Relaxed structures from a DFT study of Mn on Si's site in GeSi3 (P-4m2)

They can include metastable forms and reference structures, such as a clean host or a free molecule. Learned potentials proposed many of the starting structures, and made any amorphous part.

A periodic cell (Ge12MnSi35, charge +3, atomic moments summing to 2.6 μB), relaxed in r2SCAN:
48
Lattice="-3.8855 -7.7711 -5.4926 3.8855 -7.7711 5.4926 -7.7711 3.8855 5.4926" pbc="T T T"
Si -5.886 -5.83 -2.704
Si -1.948 -11.656 -1.396
Si -5.828 -7.787 -1.387
Si -1.946 -7.786 -1.396
Si -5.819 -3.875 -1.389
Si -1.953 -3.868 -1.394
Ge -3.881 -7.782 -0.017
Ge -7.766 -3.89 -0.017
Ge -3.88 -3.881 -0.012
Mn -0.004 -13.613 1.393
Si -3.88 -9.709 1.426
Si -0.007 -9.698 1.432
Si -7.766 -5.833 1.41
Si -3.876 -5.824 1.421
Si -0.002 -5.829 1.413
Si -0.002 -1.962 1.42
Si -7.754 -1.938 1.392
Si -3.881 -1.942 1.415
Si -5.824 -9.717 2.736
Si -1.944 -9.706 2.749
Si -9.706 -5.837 2.725
Si -5.823 -5.828 2.726
Si -1.936 -5.83 2.735
Si -1.943 -1.95 2.736
Si -5.816 -1.942 2.733
Si -9.659 -1.938 2.763
Si -5.806 -11.661 4.082
Si -5.802 -7.769 4.084
Si -1.938 -7.767 4.102
Si 1.934 -7.767 4.096
Si -5.827 -3.88 4.094
Si -1.944 -3.882 4.101
Si -5.834 -0.004 4.087
Ge -7.758 3.825 5.445
Ge -3.875 -7.76 5.471
Ge 0.004 -7.769 5.476
Ge -7.755 -7.716 5.459
Ge -7.765 -3.877 5.469
Ge -3.886 -3.886 5.466
Ge 0.001 -3.879 5.474
Ge -7.769 -0.015 5.466
Ge -3.898 -0.011 5.468
Si -3.893 -5.825 6.905
Si -0.009 -5.829 6.894
Si -3.888 -1.944 6.92
Si -5.826 -5.823 8.226
Si -1.949 -5.831 8.225
Si -5.829 -1.942 8.226

A periodic cell (Ge12MnSi35, charge +1, atomic moments summing to 2.5 μB), relaxed in r2SCAN:
48
Lattice="-3.8855 -7.7711 -5.4926 3.8855 -7.7711 5.4926 -7.7711 3.8855 5.4926" pbc="T T T"
Si -5.863 -5.831 -2.717
Si -1.947 -11.656 -1.41
Si -5.822 -7.789 -1.394
Si -1.954 -7.797 -1.395
Si -5.813 -3.871 -1.396
Si -1.952 -3.868 -1.398
Ge -3.886 -11.646 -0.008
Ge -3.887 -7.774 0.013
Ge -7.765 -3.896 -0.003
Ge -3.88 -3.88 0.01
Mn -0.008 -13.599 1.376
Si -3.878 -9.718 1.403
Si -0.002 -9.704 1.428
Si -7.767 -5.835 1.394
Si -3.882 -5.827 1.399
Si -0.004 -5.832 1.415
Si -0.004 -1.952 1.417
Si -7.757 -1.941 1.383
Si -3.883 -1.938 1.402
Si -5.825 -9.712 2.74
Si -9.709 -5.825 2.734
Si -5.826 -5.817 2.736
Si -1.946 -5.826 2.75
Si -5.821 -1.944 2.749
Si -1.945 -9.708 2.755
Si -9.68 -1.948 2.761
Si -1.946 -1.946 2.751
Si -5.807 -11.659 4.07
Si -5.806 -7.767 4.073
Si -1.942 -7.766 4.09
Si 1.934 -7.769 4.091
Si -5.822 -3.887 4.084
Si -1.945 -3.886 4.089
Si -5.823 0 4.08
Ge -3.879 -7.769 5.49
Ge -0.004 -7.778 5.491
Ge -7.758 -7.721 5.463
Ge -7.765 -3.876 5.476
Ge -3.884 -3.883 5.492
Ge -7.764 -0.014 5.475
Ge -3.89 -0.006 5.495
Ge -7.755 3.842 5.46
Si -3.887 -5.827 6.883
Si -0.004 -5.824 6.869
Si -3.882 -1.95 6.894
Si -5.819 -5.833 8.234
Si -1.944 -5.839 8.229
Si -5.824 -1.943 8.234

A periodic cell (Ge12MnSi35, charge -1, atomic moments summing to 3.5 μB), relaxed in r2SCAN:
48
Lattice="-3.8855 -7.7711 -5.4926 3.8855 -7.7711 5.4926 -7.7711 3.8855 5.4926" pbc="T T T"
Si -1.94 -9.678 -2.742
Si -5.892 -5.826 -2.715
Si -1.952 -11.643 -1.442
Si -5.856 -7.756 -1.384
Si -1.905 -7.756 -1.387
Si -5.863 -3.894 -1.381
Si -1.915 -3.888 -1.384
Ge -7.78 -7.778 0.027
Ge -3.877 -7.763 -0.015
Ge 0.015 -7.803 0.023
Ge -7.785 -3.861 0.027
Ge -3.882 -3.874 -0.012
Ge 0.008 -3.85 0.021
Si -0.007 -9.79 1.398
Si -3.878 -9.714 1.376
Si -7.772 -5.82 1.407
Si -3.874 -5.819 1.387
Si 0.003 -5.829 1.4
Si -7.747 -1.93 1.441
Si -3.863 -1.94 1.402
Si 0.013 -1.868 1.403
Mn 0 -13.607 1.458
Si 1.93 -9.751 2.734
Si -5.815 -9.719 2.722
Si -1.949 -9.736 2.746
Si -5.811 -5.816 2.73
Si -1.938 -5.832 2.748
Si 1.929 -5.836 2.739
Si -5.798 -1.937 2.75
Si -9.649 -1.934 2.781
Si -1.928 -1.917 2.751
Si -5.815 -11.669 4.057
Si -5.818 -7.767 4.054
Si -1.938 -7.786 4.085
Si 1.928 -7.798 4.054
Si -5.82 -3.887 4.088
Si -1.928 -3.878 4.078
Si -5.826 0.006 4.094
Ge -7.775 -7.823 5.412
Ge -3.888 -7.787 5.489
Ge 0.008 -7.772 5.491
Ge -3.876 -3.889 5.488
Ge 0.011 -3.899 5.489
Si -3.903 -5.84 6.881
Si -0.021 -5.838 6.905
Si -3.894 -1.957 6.9
Si -1.96 -5.842 8.215
Ge -3.887 -3.842 10.897

A periodic cell (Ge12MnSi35, charge -3, atomic moments summing to 3 μB), relaxed in r2SCAN:
48
Lattice="-3.8855 -7.7711 -5.4926 3.8855 -7.7711 5.4926 -7.7711 3.8855 5.4926" pbc="T T T"
Si -5.883 -5.826 -2.721
Si -1.952 -11.637 -1.472
Si -5.86 -7.752 -1.397
Si -1.894 -7.757 -1.391
Si -5.87 -3.903 -1.392
Si -1.905 -3.882 -1.377
Ge -3.872 -7.764 -0.012
Ge 0.021 -7.821 0.045
Ge -3.881 -3.87 -0.008
Ge -7.787 -3.849 0.036
Ge 0.019 -3.834 0.048
Si -0.025 -9.827 1.388
Si -3.899 -9.718 1.377
Si -7.771 -5.822 1.402
Si -3.87 -5.818 1.388
Si 0 -5.832 1.404
Si -3.858 -1.933 1.405
Si 0.014 -1.827 1.388
Mn 0.028 -13.609 1.493
Si -7.746 -1.924 1.457
Si 1.913 -9.77 2.73
Si -5.822 -9.722 2.737
Si -1.961 -9.742 2.746
Si -9.708 -5.779 2.742
Si -5.803 -5.812 2.732
Si -1.915 -1.909 2.747
Si -1.931 -5.831 2.752
Si 1.921 -5.842 2.753
Si -9.622 -1.928 2.814
Si -5.784 -1.933 2.751
Si -5.825 -11.676 4.046
Si -5.832 -7.765 4.048
Si 1.933 -7.813 4.03
Si -1.942 -7.787 4.068
Si -5.826 -3.884 4.076
Si -1.93 -3.868 4.057
Si -5.831 0.007 4.08
Ge -7.778 -11.557 5.401
Ge -7.792 -7.878 5.413
Ge -3.889 -7.786 5.496
Ge 0.017 -7.769 5.484
Ge -3.873 -3.89 5.492
Ge 0.016 -3.899 5.481
Ge -3.894 -0.022 5.526
Si -3.919 -5.839 6.891
Si -0.022 -5.837 6.904
Si -3.908 -1.964 6.913
Si -1.96 -5.849 8.209

A periodic cell (Ge12MnSi35, charge -3, atomic moments summing to 3.9 μB), relaxed in r2SCAN:
48
Lattice="-3.8855 -7.7711 -5.4926 3.8855 -7.7711 5.4926 -7.7711 3.8855 5.4926" pbc="T T T"
Si -1.948 -9.677 -2.752
Si -5.899 -5.832 -2.709
Si -1.917 -11.628 -1.436
Si -5.853 -7.757 -1.4
Si -1.899 -7.743 -1.409
Si -5.885 -3.898 -1.398
Si -1.895 -3.884 -1.385
Ge -7.763 -7.787 0.041
Ge -3.872 -7.77 -0.023
Ge 0.009 -7.789 0.028
Ge -7.808 -3.855 0.025
Ge -3.885 -3.874 -0.025
Si -0.01 -9.755 1.363
Si -3.894 -9.718 1.374
Si -7.766 -5.813 1.404
Si -3.87 -5.82 1.371
Si 0.014 -5.847 1.407
Si -7.757 -1.93 1.44
Si -3.865 -1.935 1.389
Si 0.02 -1.906 1.361
Mn -0.01 -13.615 1.49
Si -5.825 -9.712 2.748
Si -1.951 -9.733 2.737
Si 1.913 -9.747 2.73
Si -5.8 -5.816 2.735
Si -1.936 -5.835 2.747
Si -5.795 -1.927 2.748
Si -1.919 -1.915 2.738
Si 1.933 -5.838 2.771
Si -9.657 -1.915 2.791
Si 1.953 -7.813 4.05
Si -5.858 -11.675 4.061
Si -5.832 -7.752 4.064
Si -1.936 -7.789 4.071
Si -5.831 -3.877 4.074
Si -1.936 -3.872 4.065
Si -5.806 0.002 4.089
Ge -7.765 -7.822 5.47
Ge -3.883 -7.781 5.491
Ge 0.019 -7.772 5.476
Ge -3.885 -3.888 5.488
Ge 0.017 -3.902 5.479
Ge -7.739 0.006 5.531
Si -3.905 -5.837 6.885
Si -0.02 -5.847 6.898
Si -3.901 -1.963 6.909
Si -1.955 -5.843 8.22
Ge -3.903 -3.854 10.958

A periodic cell (Ge12MnSi35, charge -2, atomic moments summing to 3.2 μB), relaxed in r2SCAN:
48
Lattice="-3.8855 -7.7711 -5.4926 3.8855 -7.7711 5.4926 -7.7711 3.8855 5.4926" pbc="T T T"
Si -1.942 -9.676 -2.736
Si -5.895 -5.829 -2.713
Si -1.945 -11.651 -1.45
Si -5.857 -7.758 -1.389
Si -1.897 -7.755 -1.391
Si -5.869 -3.896 -1.387
Si -1.907 -3.881 -1.378
Ge -3.874 -7.765 -0.02
Ge 0.016 -7.821 0.036
Ge -7.792 -3.861 0.027
Ge -3.885 -3.875 -0.014
Ge 0.013 -3.834 0.041
Si -0.003 -9.823 1.385
Si -3.875 -9.715 1.371
Si -7.773 -5.821 1.406
Si -3.881 -5.822 1.382
Si 0.004 -5.835 1.385
Si -7.748 -1.929 1.437
Si -3.864 -1.94 1.404
Si 0.017 -1.83 1.387
Mn 0.008 -13.606 1.514
Si 1.926 -9.752 2.744
Si -5.813 -9.718 2.719
Si -1.943 -9.74 2.743
Si -5.814 -5.817 2.74
Si -1.937 -5.834 2.74
Si 1.924 -5.837 2.734
Si -1.921 -1.914 2.749
Si -9.641 -1.926 2.798
Si -5.802 -1.936 2.754
Si 1.928 -7.792 4.046
Si -5.827 -11.66 4.054
Si -5.824 -7.775 4.053
Si -1.934 -7.788 4.073
Si -5.823 -3.887 4.087
Si -1.924 -3.877 4.065
Si -5.83 0.005 4.092
Ge -7.778 -11.517 5.415
Ge -7.775 -7.916 5.424
Ge -3.884 -7.786 5.484
Ge 0.008 -7.773 5.49
Ge -3.872 -3.888 5.484
Ge 0.014 -3.899 5.483
Ge -3.894 -0.01 5.52
Si -3.907 -5.839 6.878
Si -0.028 -5.837 6.903
Si -3.895 -1.957 6.897
Si -1.967 -5.843 8.223

A periodic cell (Ge12MnSi35, charge -2, atomic moments summing to 4.1 μB), relaxed in r2SCAN:
48
Lattice="-3.8855 -7.7711 -5.4926 3.8855 -7.7711 5.4926 -7.7711 3.8855 5.4926" pbc="T T T"
Si -1.951 -9.685 -2.754
Si -5.889 -5.832 -2.716
Si -1.923 -11.626 -1.426
Si -5.858 -7.762 -1.399
Si -1.9 -7.748 -1.401
Si -5.868 -3.897 -1.398
Si -1.901 -3.888 -1.396
Ge -3.877 -7.767 -0.022
Ge 0.013 -7.777 0.028
Ge -7.79 -3.859 0.022
Ge -3.877 -3.875 -0.028
Ge 0.014 -3.88 0.03
Mn -0.005 -13.611 1.45
Si -3.893 -9.714 1.383
Si -0.01 -9.742 1.363
Si -7.771 -5.819 1.404
Si -3.87 -5.816 1.377
Si 0.018 -5.831 1.408
Si -7.759 -1.93 1.442
Si -3.862 -1.942 1.389
Si 0.021 -1.92 1.365
Si -1.947 -9.729 2.735
Si 1.911 -9.742 2.723
Si -5.804 -5.814 2.727
Si -1.934 -5.832 2.744
Si -5.795 -1.936 2.741
Si -1.917 -1.929 2.734
Si -5.826 -9.714 2.75
Si 1.936 -5.837 2.773
Si -9.664 -1.925 2.783
Si -5.841 -11.678 4.072
Si -1.944 -7.786 4.084
Si 1.957 -7.816 4.061
Si -5.846 -7.746 4.069
Si -5.821 -3.879 4.087
Si -1.928 -3.878 4.077
Si -5.824 0.001 4.09
Ge -7.775 -7.783 5.469
Ge -3.899 -7.783 5.489
Ge 0.018 -7.772 5.478
Ge -3.876 -3.889 5.494
Ge 0.018 -3.899 5.487
Ge -3.891 -0.015 5.521
Si -3.907 -5.841 6.888
Si -0.015 -5.844 6.901
Si -3.9 -1.956 6.912
Si -1.954 -5.837 8.215
Ge -3.894 -3.885 10.953

A periodic cell (Ge12MnSi35, atomic moments summing to 3 μB), relaxed in r2SCAN:
48
Lattice="-3.8855 -7.7711 -5.4926 3.8855 -7.7711 5.4926 -7.7711 3.8855 5.4926" pbc="T T T"
Si -5.948 -5.832 -2.8
Si -1.945 -11.658 -1.392
Si -5.841 -7.763 -1.434
Si -1.917 -7.766 -1.412
Si -5.838 -3.899 -1.435
Si -1.924 -3.897 -1.413
Ge 0.002 -15.534 0.003
Ge -0.003 -11.654 0.005
Ge -7.764 -7.774 0.005
Ge -3.885 -7.758 -0.034
Ge -7.753 -3.89 0.001
Ge -3.884 -3.898 -0.032
Si -3.896 -9.703 1.375
Si -0.013 -9.719 1.431
Si -7.757 -5.834 1.403
Si -3.884 -5.831 1.384
Si 0.008 -5.829 1.412
Si -3.852 -1.952 1.373
Si -7.673 -1.943 1.4
Si 0.024 -1.935 1.423
Mn 0.007 -13.598 1.5
Si -5.825 -9.712 2.743
Si -1.968 -9.711 2.74
Si -5.814 -5.83 2.748
Si -1.944 -5.827 2.736
Si -9.586 -1.946 2.71
Si -5.762 -1.948 2.744
Si -1.932 -1.943 2.734
Si 1.927 -9.721 2.762
Si -9.691 -5.822 2.755
Si 1.946 -5.828 2.753
Si -5.823 -11.65 4.096
Si -5.821 -7.778 4.098
Si -1.953 -7.768 4.077
Si 1.935 -7.767 4.106
Si -5.811 -3.89 4.087
Si -1.952 -3.883 4.075
Si -5.814 -0.003 4.082
Ge -3.877 -7.773 5.502
Ge -0.021 -7.77 5.488
Ge -7.757 -3.888 5.489
Ge -3.882 -3.887 5.503
Ge -0.02 -3.881 5.484
Ge -7.753 0 5.486
Si -3.92 -5.83 6.9
Si -0.097 -5.822 6.882
Si -3.887 -1.946 6.899
Si -1.997 -5.828 8.247

A periodic cell (Ge24MnSi71, charge -1, atomic moments summing to 3.5 μB), relaxed in r2SCAN:
96
Lattice="7.7711 0 -10.9852 3.8855 11.6566 -5.4926 7.7711 3.8855 10.9852" pbc="T T T"
Si 9.738 9.731 -13.751
Si 9.703 5.818 -13.706
Si 9.712 7.781 -12.397
Si 9.727 11.695 -12.423
Si 13.631 11.664 -12.381
Ge 7.779 7.768 -10.994
Ge 11.65 7.765 -10.988
Ge 11.664 11.669 -11.007
Si 7.761 5.815 -9.586
Si 11.638 5.824 -9.58
Si 7.777 9.708 -9.603
Si 11.653 9.726 -9.596
Si 15.54 13.593 -9.589
Mn 7.785 1.923 -9.498
Si 5.848 9.697 -8.26
Si 9.803 1.945 -8.198
Si 9.7 5.806 -8.239
Si 9.711 9.705 -8.248
Si 13.594 9.71 -8.246
Si 13.601 13.595 -8.238
Si 5.793 3.901 -6.865
Si 9.747 3.873 -6.877
Si 5.823 7.767 -6.893
Si 9.708 7.761 -6.902
Si 13.592 7.772 -6.895
Si 5.828 11.622 -6.918
Si 9.702 11.653 -6.896
Si 13.6 11.653 -6.893
Ge 3.903 0.006 -5.511
Ge 3.873 3.898 -5.458
Ge 7.773 3.877 -5.508
Ge 11.663 3.902 -5.469
Ge 3.881 7.774 -5.478
Ge 7.768 7.77 -5.495
Ge 11.647 7.768 -5.496
Ge 7.76 11.66 -5.497
Ge 11.651 11.66 -5.503
Ge 15.544 11.656 -5.488
Si 3.885 1.942 -4.086
Si 7.77 1.947 -4.087
Si 3.865 5.833 -4.061
Si 7.766 5.823 -4.095
Si 11.667 5.841 -4.072
Si 3.899 9.747 -4.122
Si 7.765 9.721 -4.092
Si 11.642 9.723 -4.101
Si 15.539 9.713 -4.081
Si 11.681 13.602 -4.086
Si 15.56 13.611 -4.09
Si 5.821 9.727 -2.754
Si 9.706 9.71 -2.752
Si 13.58 9.714 -2.762
Si 9.75 13.594 -2.752
Si 13.621 13.594 -2.753
Si 5.826 1.937 -2.746
Si 5.825 5.827 -2.742
Si 9.71 5.827 -2.749
Si 13.596 5.824 -2.738
Si 1.918 3.851 -1.377
Si 5.819 3.883 -1.395
Si 9.725 3.888 -1.397
Si 13.617 3.864 -1.418
Si 5.821 7.783 -1.405
Si 9.702 7.773 -1.401
Si 13.58 7.78 -1.412
Si 9.714 11.654 -1.402
Si 13.603 11.653 -1.404
Ge 3.877 3.869 0.009
Ge 7.774 3.884 -0.003
Ge 11.676 3.895 -0.004
Ge 7.76 7.772 0.002
Ge 11.642 7.769 -0.005
Ge 15.487 7.763 -0.005
Ge 7.778 11.635 0.012
Ge 11.657 11.65 -0.005
Si 3.924 1.936 1.427
Si 7.743 5.831 1.405
Si 11.609 5.84 1.412
Si 7.781 9.709 1.42
Si 11.654 9.713 1.404
Si 11.658 13.595 1.405
Si 5.808 5.824 2.744
Si 9.677 5.827 2.743
Si 13.591 9.708 2.748
Si 9.7 13.585 2.733
Si 13.512 5.903 2.754
Si 9.72 9.704 2.756
Si 5.826 3.883 4.094
Si 9.716 3.883 4.087
Si 9.718 7.77 4.102
Si 9.716 11.654 4.096
Ge 7.773 3.881 5.491
Ge 7.767 7.769 5.491
Si 7.765 5.83 6.899
Si 9.713 5.806 8.235
Ge 7.787 3.926 10.939

A periodic cell (Ge24MnSi71, charge +1, atomic moments summing to 2.5 μB), relaxed in r2SCAN:
96
Lattice="7.7711 0 -10.9852 3.8855 11.6566 -5.4926 7.7711 3.8855 10.9852" pbc="T T T"
Si 9.711 9.711 -13.729
Si 9.717 7.769 -12.382
Si 9.713 11.644 -12.378
Si 13.605 11.646 -12.373
Ge 11.659 7.773 -10.982
Ge 11.658 11.658 -10.979
Si 7.77 5.825 -9.569
Si 11.656 5.83 -9.582
Si 7.776 9.709 -9.572
Si 11.657 9.712 -9.58
Si 15.534 13.604 -9.575
Mn 7.768 1.945 -9.537
Si 9.799 1.939 -8.198
Si 9.718 5.831 -8.237
Si 9.717 9.713 -8.234
Si 13.597 9.712 -8.236
Si 13.595 13.598 -8.232
Si 5.828 3.9 -6.884
Si 9.715 3.896 -6.888
Si 5.831 7.774 -6.888
Si 9.714 7.771 -6.892
Si 13.599 7.771 -6.894
Si 5.845 11.663 -6.903
Si 9.719 11.655 -6.894
Si 13.601 11.653 -6.895
Ge 7.773 3.883 -5.487
Ge 11.667 3.889 -5.482
Ge 7.774 7.768 -5.49
Ge 11.657 7.773 -5.492
Ge 7.778 11.65 -5.492
Ge 11.662 11.656 -5.492
Ge 15.539 11.657 -5.488
Si 3.894 1.943 -4.086
Si 7.771 1.941 -4.087
Si 3.889 5.837 -4.077
Si 7.772 5.827 -4.088
Si 11.65 5.836 -4.087
Si 3.889 9.717 -4.074
Si 7.773 9.71 -4.09
Si 11.652 9.713 -4.09
Si 15.541 9.71 -4.089
Si 11.666 13.598 -4.095
Si 15.543 13.598 -4.087
Si 13.598 5.832 -2.752
Si 13.598 9.723 -2.751
Si 5.833 1.944 -2.739
Si 5.833 5.832 -2.741
Si 9.712 5.831 -2.741
Si 5.836 9.714 -2.743
Si 9.713 9.714 -2.746
Si 17.48 9.719 -2.746
Si 9.735 13.599 -2.74
Si 13.602 13.596 -2.745
Si 1.959 3.88 -1.407
Si 5.832 3.888 -1.401
Si 9.713 3.887 -1.404
Si 13.586 3.894 -1.409
Si 5.829 7.773 -1.398
Si 9.71 7.774 -1.402
Si 13.582 7.771 -1.41
Si 9.714 11.655 -1.403
Si 13.592 11.655 -1.398
Ge 3.892 3.89 0.004
Ge 7.774 3.886 0.001
Ge 11.652 3.882 0.002
Ge 7.771 7.773 0.003
Ge 11.649 7.775 0.004
Ge 15.54 7.791 -0.031
Ge 7.787 11.656 0.019
Ge 11.653 11.655 0.008
Ge 15.538 11.657 -0.004
Ge 15.53 15.539 0.008
Si 3.916 1.94 1.39
Si 7.759 5.828 1.399
Si 11.624 5.827 1.394
Si 7.768 9.708 1.412
Si 11.653 9.713 1.408
Si 11.656 13.603 1.404
Si 5.824 5.832 2.748
Si 9.713 9.719 2.749
Si 13.593 9.719 2.749
Si 9.715 13.596 2.745
Si 13.595 13.594 2.747
Si 9.69 5.831 2.755
Si 13.512 5.829 2.792
Si 5.826 3.888 4.085
Si 9.712 3.882 4.086
Si 9.713 7.776 4.09
Si 9.709 11.66 4.095
Ge 7.769 3.886 5.492
Ge 7.77 7.77 5.494
Ge 11.645 7.776 5.505
Ge 11.654 11.661 5.489
Ge 11.658 15.524 5.465
Si 7.77 5.827 6.894
Si 9.714 5.83 8.233

A periodic cell (Ge24MnSi71, charge -1, atomic moments summing to 3.6 μB), relaxed in r2SCAN:
96
Lattice="7.7711 0 -10.9852 3.8855 11.6566 -5.4926 7.7711 3.8855 10.9852" pbc="T T T"
Si 9.714 5.839 -13.726
Si 9.726 9.74 -13.734
Si 9.711 7.785 -12.394
Si 9.695 11.684 -12.388
Si 13.632 11.663 -12.372
Ge 7.776 7.74 -10.98
Ge 11.651 7.768 -10.986
Ge 7.769 11.644 -10.971
Ge 11.658 11.665 -11.002
Si 7.76 5.774 -9.587
Si 11.639 5.82 -9.584
Si 7.768 9.692 -9.585
Si 11.652 9.719 -9.594
Si 15.538 13.589 -9.587
Mn 7.777 1.922 -9.506
Si 9.799 1.932 -8.205
Si 5.824 5.817 -8.23
Si 9.701 5.803 -8.237
Si 5.839 9.698 -8.248
Si 9.712 9.709 -8.242
Si 13.594 9.713 -8.242
Si 5.795 3.883 -6.874
Si 9.74 3.862 -6.885
Si 5.825 7.767 -6.897
Si 9.707 7.758 -6.907
Si 13.591 7.771 -6.895
Si 5.839 11.641 -6.924
Si 9.708 11.656 -6.901
Si 13.602 11.655 -6.899
Ge 3.877 3.903 -5.466
Ge 7.77 3.877 -5.507
Ge 11.661 3.896 -5.472
Ge 3.889 7.794 -5.483
Ge 7.769 7.77 -5.493
Ge 11.645 7.771 -5.495
Ge 7.769 11.663 -5.494
Ge 11.655 11.663 -5.503
Ge 15.545 11.661 -5.49
Si 3.884 1.944 -4.088
Si 7.77 1.941 -4.093
Si 7.767 5.817 -4.099
Si 11.66 5.835 -4.08
Si 3.876 5.852 -4.079
Si 7.769 9.717 -4.094
Si 11.645 9.721 -4.105
Si 15.539 9.715 -4.087
Si 3.893 9.77 -4.109
Si 11.687 13.597 -4.088
Si 15.558 13.606 -4.09
Si 13.582 9.725 -2.763
Si 5.827 1.944 -2.748
Si 9.712 1.945 -2.746
Si 5.826 5.833 -2.744
Si 9.708 5.831 -2.748
Si 13.595 5.838 -2.745
Si 5.827 9.733 -2.749
Si 9.709 9.714 -2.747
Si 9.752 13.599 -2.749
Si 13.622 13.6 -2.744
Si 1.935 3.886 -1.409
Si 5.82 3.885 -1.402
Si 9.718 3.888 -1.401
Si 13.597 3.881 -1.422
Si 5.822 7.782 -1.409
Si 9.708 7.772 -1.401
Si 13.586 7.789 -1.42
Si 9.716 11.656 -1.401
Si 13.603 11.653 -1.401
Ge 3.877 3.872 0.004
Ge 7.769 3.884 -0.001
Ge 11.663 3.898 0.004
Ge 15.515 7.731 -0.045
Ge 7.761 7.771 0.002
Ge 11.65 7.764 0
Ge 7.782 11.632 0.021
Ge 11.657 11.653 0.003
Si 3.925 1.937 1.425
Si 7.74 5.825 1.404
Si 11.614 5.832 1.424
Si 7.782 9.699 1.423
Si 11.656 9.706 1.405
Si 11.656 13.596 1.406
Si 5.805 5.827 2.748
Si 9.674 5.829 2.746
Si 9.701 13.596 2.738
Si 13.517 5.861 2.769
Si 9.721 9.708 2.762
Si 5.826 3.883 4.093
Si 9.716 3.886 4.093
Si 9.715 7.767 4.101
Si 9.719 11.659 4.093
Ge 7.771 3.885 5.495
Ge 7.766 7.773 5.495
Si 7.768 5.828 6.897
Si 9.716 5.828 8.234
Ge 7.784 3.923 10.912

A periodic cell (Ge24MnSi71, atomic moments summing to 3 μB), relaxed in r2SCAN:
96
Lattice="7.7711 0 -10.9852 3.8855 11.6566 -5.4926 7.7711 3.8855 10.9852" pbc="T T T"
Si 9.7 5.831 -13.708
Si 9.724 9.734 -13.726
Si 9.712 7.782 -12.381
Si 13.629 11.645 -12.373
Si 9.714 11.695 -12.406
Ge 7.769 7.774 -10.983
Ge 11.659 7.766 -10.987
Ge 11.66 11.664 -11
Si 7.753 5.829 -9.57
Si 11.64 5.821 -9.585
Si 7.776 9.713 -9.58
Si 11.661 9.716 -9.595
Si 15.546 13.605 -9.572
Mn 7.762 1.94 -9.501
Si 9.829 1.886 -8.257
Si 9.703 5.811 -8.241
Si 5.834 9.708 -8.243
Si 9.724 9.704 -8.246
Si 13.598 9.713 -8.24
Si 9.708 3.849 -6.926
Si 5.795 3.9 -6.873
Si 5.827 7.775 -6.886
Si 9.714 7.759 -6.9
Si 13.592 7.771 -6.894
Si 5.86 11.647 -6.907
Si 9.728 11.647 -6.905
Si 13.606 11.655 -6.896
Ge 3.888 0.004 -5.49
Ge 3.868 3.904 -5.462
Ge 7.769 3.873 -5.509
Ge 11.65 3.881 -5.498
Ge 3.884 7.773 -5.481
Ge 7.776 7.764 -5.492
Ge 11.652 7.768 -5.49
Ge 3.949 11.647 -5.493
Ge 7.797 11.648 -5.498
Ge 11.665 11.659 -5.498
Ge 15.543 11.661 -5.484
Si 3.885 1.947 -4.082
Si 7.775 1.94 -4.093
Si 3.874 5.838 -4.06
Si 7.774 5.814 -4.099
Si 11.653 5.823 -4.089
Si 3.901 9.717 -4.075
Si 7.776 9.708 -4.092
Si 11.647 9.717 -4.096
Si 15.535 9.716 -4.079
Si 11.695 13.598 -4.092
Si 15.558 13.606 -4.085
Si 13.583 9.73 -2.75
Si 1.94 1.945 -2.739
Si 5.833 1.938 -2.747
Si 9.715 1.945 -2.742
Si 5.835 5.82 -2.743
Si 9.712 5.828 -2.746
Si 13.597 5.834 -2.74
Si 5.843 9.706 -2.735
Si 9.711 9.717 -2.745
Si 9.77 13.597 -2.744
Si 13.622 13.608 -2.741
Si 1.926 3.874 -1.375
Si 5.829 3.878 -1.401
Si 9.72 3.888 -1.399
Si 13.618 3.911 -1.37
Si 5.833 7.762 -1.4
Si 9.702 7.774 -1.406
Si 13.568 7.786 -1.409
Si 9.719 11.658 -1.398
Si 13.596 11.664 -1.397
Ge 3.887 3.876 0.005
Ge 7.774 3.885 0.003
Ge 11.659 3.898 0.014
Ge 7.768 7.771 0.007
Ge 11.633 7.778 0.004
Ge 15.49 7.784 -0.001
Ge 7.792 11.649 0.027
Ge 11.655 11.662 0.01
Si 3.966 1.929 1.399
Si 7.731 5.827 1.404
Si 11.576 5.842 1.412
Si 7.779 9.705 1.42
Si 11.648 9.719 1.409
Si 11.654 13.607 1.412
Si 13.483 5.889 2.745
Si 5.802 5.828 2.751
Si 9.654 5.836 2.754
Si 9.716 9.715 2.764
Si 13.583 9.72 2.759
Si 9.719 13.617 2.768
Si 5.827 3.883 4.089
Si 9.712 3.893 4.094
Si 9.706 7.774 4.106
Si 9.714 11.665 4.101
Ge 7.768 3.89 5.499
Ge 7.761 7.776 5.5
Si 7.768 5.832 6.902

A periodic cell (Ge12MnSi35, charge +1, net moment 2 μB), relaxed in HSE06:
48
Lattice="-3.8855 -7.7711 -5.4926 3.8855 -7.7711 5.4926 -7.7711 3.8855 5.4926" pbc="T T T"
Si -5.948 -5.831 -2.668
Si -1.954 -11.652 -1.427
Si -5.831 -7.791 -1.382
Si -1.941 -7.799 -1.384
Si -5.826 -3.87 -1.383
Si -1.941 -3.856 -1.382
Ge -3.884 -11.644 -0.008
Ge -3.885 -7.771 0.009
Ge -7.776 -3.889 0.014
Ge -3.88 -3.879 0.008
Mn -0.007 -13.598 1.399
Si -3.881 -9.715 1.399
Si -0.008 -9.722 1.422
Si -7.763 -5.839 1.394
Si -3.874 -5.823 1.391
Si -0.002 -5.833 1.409
Si -7.742 -1.934 1.392
Si -3.87 -1.941 1.404
Si 0.004 -1.935 1.414
Si -5.826 -9.713 2.738
Si -9.707 -5.816 2.73
Si -5.815 -5.815 2.727
Si -1.942 -5.827 2.749
Si 1.941 -5.833 2.742
Si -1.95 -9.714 2.754
Si -9.602 -1.941 2.823
Si -5.805 -1.941 2.751
Si -1.936 -1.942 2.752
Si -5.801 -11.664 4.062
Si -5.799 -7.762 4.062
Si -1.943 -7.77 4.086
Si 1.922 -7.781 4.073
Si -5.82 -3.89 4.082
Si -1.942 -3.885 4.086
Si -5.822 0.006 4.079
Ge -7.762 -7.681 5.407
Ge -3.881 -7.768 5.492
Ge -0.003 -7.787 5.488
Ge -7.758 -3.886 5.489
Ge -3.883 -3.883 5.491
Ge -7.757 -0.003 5.491
Ge -3.897 -0.016 5.506
Si -3.898 -5.826 6.88
Si -0.018 -5.83 6.856
Si -3.889 -1.956 6.901
Si -5.831 -5.841 8.224
Si -1.952 -5.838 8.215
Ge -3.879 -3.968 10.9
